Relaxed point defects in Ba5Ga6O14 (Cmc21)

Each is one defect in a periodic cell, named by the atoms that it adds and removes. Nearby atoms may have rearranged, and its site needn't be the most stable one. Unless it was free, the lattice is the bulk crystal's, which may come from another functional.

One interstitial Se atom (Ba20Ga24O56Se), relaxed in r2SCAN with the lattice free:
101
Lattice="-0.1411 -11.7573 0.0568 -12.0574 -0.1467 0.1579 -17.7271 17.4717 -11.3736" pbc="T T T"
Ba -22.599 15.387 -11.119
Ba -18.166 5.578 -10.847
Ba -19.986 10.019 -10.592
Ba -25.985 15.541 -10.639
O -18.011 11.563 -10.123
O -24.292 5.57 -9.933
O -18.552 7.937 -9.844
O -24.231 13.741 -9.763
O -20.714 5.38 -9.473
O -15.019 8.316 -9.508
O -21.726 8.21 -9.385
O -24.407 9.478 -9.402
O -26.755 11.146 -9.365
O -15.533 14.118 -9.352
O -20.98 14.21 -9.393
O -18.414 3.493 -9.296
O -15.984 5.277 -9.217
O -21.889 11.139 -9.215
Ga -14.02 9.752 -8.712
Ga -20.086 3.827 -8.552
Ga -22.777 9.529 -8.561
Ga -16.738 3.658 -8.498
Ga -15.428 6.867 -8.417
Ga -21.377 12.724 -8.364
Ga -21.256 6.75 -8.308
Ga -18.066 11.591 -8.319
Ga -15.091 12.634 -8.328
Ga -24.302 5.615 -8.135
Ga -18.397 8.044 -8.061
Ga -24.443 2.07 -7.924
O -12.476 4.02 -7.582
O -18.356 9.856 -7.609
O -19.834 0.559 -7.55
O -13.81 6.516 -7.512
O -16.753 0.416 -7.268
O -22.734 6.203 -7.298
O -16.838 7.337 -7.258
O -22.865 1.392 -7.097
O -13.839 1.447 -7.143
O -19.905 7.366 -7.137
O -14.074 9.822 -6.889
O -20.127 4.006 -6.765
O -22.631 9.47 -6.761
O -16.646 3.66 -6.704
Ba -20.497 -1.486 -6.006
Ba -10.449 3.953 -5.894
Ba -14.377 4.495 -5.896
Ba -16.585 -2.061 -5.71
Ba -12.185 -0.315 -5.648
Ba -18.159 5.582 -5.514
Ba -19.063 2.011 -5.434
Ba -13.266 7.881 -5.254
Ba -9.872 7.575 -5.108
Ba -15.765 1.577 -4.995
O -11.758 5.76 -4.442
O -17.552 -0.102 -4.273
O -8.709 0.407 -4.14
O -11.638 -2.362 -3.991
O -11.429 1.857 -3.953
O -8.758 3.316 -3.984
O -17.402 3.501 -4.047
O -8.17 -5.495 -3.67
O -8.265 -2.525 -3.721
O -15.191 -5.739 -3.614
O -17.718 -4.13 -3.608
O -15.099 -2.792 -3.578
O -13.93 0.192 -3.579
O -14.111 3.126 -3.614
Ga -9.682 1.821 -3.356
Ga -7.305 -3.947 -2.901
Ga -12.985 1.763 -2.932
Ga -16.057 -4.263 -2.788
Ga -8.318 -0.904 -2.843
Ga -8.578 -7.058 -2.732
Ga -11.847 -6.088 -2.573
Ga -14.508 -1.309 -2.621
Ga -5.472 0.056 -2.63
Ga -14.764 -7.177 -2.49
Ga -5.453 3.545 -2.43
Ga -11.686 -2.561 -2.204
O -10.228 -6.816 -1.866
O -5.418 1.769 -1.859
O -11.769 -4.388 -1.836
O -3.933 -0.631 -1.799
O -6.853 -0.755 -1.74
O -7.161 -7.499 -1.6
O -9.427 1.818 -1.551
O -4.053 -7.568 -1.45
O -13.24 -6.756 -1.507
O -13.255 -1.866 -1.399
Se -9.981 -0.185 -1.254
O -3.951 -4.174 -1.133
O -7.517 -3.993 -1.115
O -12.994 1.814 -1.133
O -10.454 -2.176 -0.868
Ba -3.437 -10.31 -0.38
Ba -9.803 -4.829 -0.14
Ba -1.546 -3.996 -0.097
Ba -7.446 -9.891 0.082
Ba -11.128 -8.491 0.058
Ba -5.956 -5.739 0.098
